Relaxed crystal structures

ThOsTe (F-43m), relaxed in r2SCAN:
{"group": "F-43m", "cell": {"a": 6.723}, "sites": [["Th", "4a", 0, 0, 0], ["Os", "4c", 0.25, 0.25, 0.25], ["Te", "4b", 0.5, 0.5, 0.5]]}

LaCuTe (Pnma), relaxed in r2SCAN:
{"group": "Pnma", "cell": {"a": 7.953, "b": 4.529, "c": 9.234}, "sites": [["La", "4c", 0.2257, 0.25, 0.1601], ["Cu", "4c", 0.0152, 0.25, 0.5473], ["Te", "4c", 0.0731, 0.25, 0.8348]]}

AcAuTe (Pnma), relaxed in r2SCAN:
{"group": "Pnma", "cell": {"a": 8.508, "b": 4.716, "c": 9.552}, "sites": [["Ac", "4c", 0.2289, 0.25, 0.1499], ["Au", "4c", 0.0952, 0.25, 0.4711], ["Te", "4c", 0.0617, 0.25, 0.829]]}

AcRhTe (F-43m), relaxed in r2SCAN:
{"group": "F-43m", "cell": {"a": 6.924}, "sites": [["Ac", "4a", 0, 0, 0], ["Rh", "4c", 0.25, 0.25, 0.25], ["Te", "4b", 0.5, 0.5, 0.5]]}
